Relaxed surfaces of PbCa3Se4 (R-3m)

Miller indices refer to the conventional cell with roughly a = 4.2 Å, c = 41.7 Å. A slab's termination, or an adsorbate's site, needn't be the most stable one. Unless it was free, the lattice is the bulk crystal's, which may come from another functional.

A (01-18) slab (12 Ca, 4 Pb and 16 Se atoms), relaxed in r2SCAN:
32
Lattice="4.2343 0 0 0 17.0269 0 0 0 24.1846" pbc="T T F"
Se 0 4.209 7.492
Se 0 0.044 7.597
Pb 2.117 6.586 7.625
Se 0 8.801 7.586
Se 0 12.933 7.62
Ca 2.117 2.131 7.668
Ca 2.117 10.866 7.74
Ca 2.117 15.01 7.759
Pb 0 4.296 10.417
Se 2.117 2.121 10.542
Se 2.117 6.637 10.508
Ca 0 8.725 10.525
Ca 0 0.068 10.588
Se 2.117 10.822 10.627
Ca 0 12.913 10.599
Se 2.117 15.013 10.671
Se 0 8.69 13.514
Se 0 4.555 13.642
Ca 2.117 6.609 13.597
Ca 2.117 10.79 13.585
Se 0 12.882 13.557
Se 0 0.039 13.676
Ca 2.117 14.978 13.66
Pb 2.117 2.381 13.768
Ca 0 8.693 16.425
Ca 0 12.837 16.445
Ca 0 4.545 16.517
Pb 0 0.091 16.56
Se 2.117 6.632 16.588
Se 2.117 10.771 16.565
Se 2.117 14.902 16.599
Se 2.117 2.467 16.692

A (0 1 -1 11) slab (24 Ca, 8 Pb and 32 Se atoms), relaxed in r2SCAN:
64
Lattice="8.4685 0 0 2.1171 19.3669 0 0 0 25.5769" pbc="T T F"
Pb 8.467 0.655 7.516
Se 2.048 2.461 7.829
Se 6.419 2.462 7.835
Ca 4.234 4.374 8.316
Ca 8.469 4.43 8.358
Se 2.136 6.458 8.586
Se 6.332 6.46 8.577
Ca 4.234 8.43 9.095
Ca 8.469 8.423 9.087
Se 2.115 10.487 9.304
Se 6.353 10.491 9.333
Ca 4.227 12.484 9.698
Ca 8.476 12.485 9.7
Se 6.351 14.546 9.716
Se 2.117 14.514 9.753
Pb 4.323 16.768 10.072
Pb 8.379 16.768 10.07
Se 2.116 19.069 10.302
Se 6.353 18.954 10.433
Ca 2.149 1.732 10.666
Ca 6.319 1.734 10.67
Se 4.231 3.805 11.144
Se 8.472 3.806 11.183
Ca 2.114 5.865 11.51
Ca 6.355 5.862 11.507
Se 4.236 7.922 11.947
Se 8.467 7.924 11.939
Ca 6.351 9.931 12.27
Ca 2.117 9.953 12.261
Se 4.255 12.03 12.622
Se 8.448 12.03 12.623
Pb 2.117 14.288 12.736
Pb 6.351 14.263 12.841
Se 4.214 16.52 12.955
Se 8.489 16.52 12.954
Ca 2.118 18.62 13.307
Ca 6.351 18.597 13.316
Se 2.116 1.261 13.63
Se 6.353 1.26 13.638
Ca 4.238 3.318 14.067
Ca 8.465 3.322 14.07
Se 2.12 5.379 14.433
Se 6.347 5.378 14.394
Ca 8.501 7.45 14.907
Ca 4.202 7.451 14.91
Se 2.116 9.597 15.144
Se 6.352 9.482 15.275
Pb 4.146 11.782 15.505
Pb 8.558 11.782 15.506
Se 6.351 14.036 15.824
Se 2.118 14.004 15.861
Ca 4.242 16.067 15.879
Ca 8.461 16.066 15.877
Se 2.115 18.059 16.243
Se 6.354 18.063 16.273
Ca 2.118 0.754 16.482
Ca 6.351 0.76 16.49
Se 4.215 2.726 16.991
Se 8.488 2.724 17
Ca 6.351 4.753 17.219
Ca 2.118 4.81 17.261
Se 4.303 6.723 17.748
Se 8.401 6.722 17.742
Pb 6.353 8.529 18.061

A (01-15) slab (24 Ca, 8 Pb and 32 Se atoms), relaxed in r2SCAN:
64
Lattice="8.4685 0 0 2.1171 15.2199 0 0 0 28.4534" pbc="T T F"
Pb 2.117 14.663 7.491
Se 4.162 12.841 7.848
Se 8.541 12.839 7.848
Ca 6.35 10.9 8.433
Ca 2.119 10.867 8.496
Se 4.252 8.848 8.785
Se 8.452 8.85 8.784
Ca 2.112 6.882 9.352
Ca 6.357 6.877 9.36
Se 4.233 4.833 9.614
Se 8.469 4.812 9.621
Ca 2.15 2.849 10.138
Ca 6.318 2.848 10.135
Se 8.469 0.762 10.173
Se 4.233 0.8 10.407
Pb 4.311 13.755 10.698
Pb 8.392 13.753 10.697
Se 6.351 11.554 11.216
Se 2.117 11.549 11.287
Ca 4.228 9.508 11.717
Ca 8.475 9.509 11.718
Se 2.118 7.453 12.187
Se 6.351 7.462 12.198
Ca 4.235 5.402 12.555
Ca 8.467 5.403 12.552
Se 2.103 3.342 12.984
Se 6.366 3.338 12.979
Ca 8.468 1.248 13.35
Ca 4.235 1.253 13.333
Se 4.222 14.484 13.821
Se 8.481 14.483 13.821
Pb 2.118 12.272 14.195
Pb 6.351 12.278 14.258
Se 4.246 10.066 14.632
Se 8.456 10.066 14.632
Ca 2.117 8.077 15.12
Ca 6.352 8.081 15.104
Se 4.248 5.988 15.469
Se 8.454 5.992 15.474
Ca 2.116 3.927 15.898
Ca 6.352 3.927 15.901
Se 4.233 1.877 16.267
Se 8.469 1.868 16.255
Ca 4.241 15.042 16.736
Ca 8.462 15.041 16.735
Se 2.117 12.995 17.238
Se 6.352 13.001 17.166
Pb 4.157 10.795 17.756
Pb 8.545 10.796 17.756
Se 2.118 8.529 18.046
Ca 4.202 6.481 18.316
Ca 8.502 6.482 18.318
Se 6.351 8.568 18.28
Se 2.118 4.497 18.839
Se 6.351 4.518 18.833
Ca 4.24 2.448 19.101
Ca 8.463 2.452 19.093
Se 2.1 0.482 19.669
Se 6.368 0.48 19.67
Ca 2.118 13.65 20.021
Ca 6.35 13.683 19.957
Se 4.306 11.709 20.606
Se 8.396 11.71 20.605
Pb 6.352 9.887 20.963
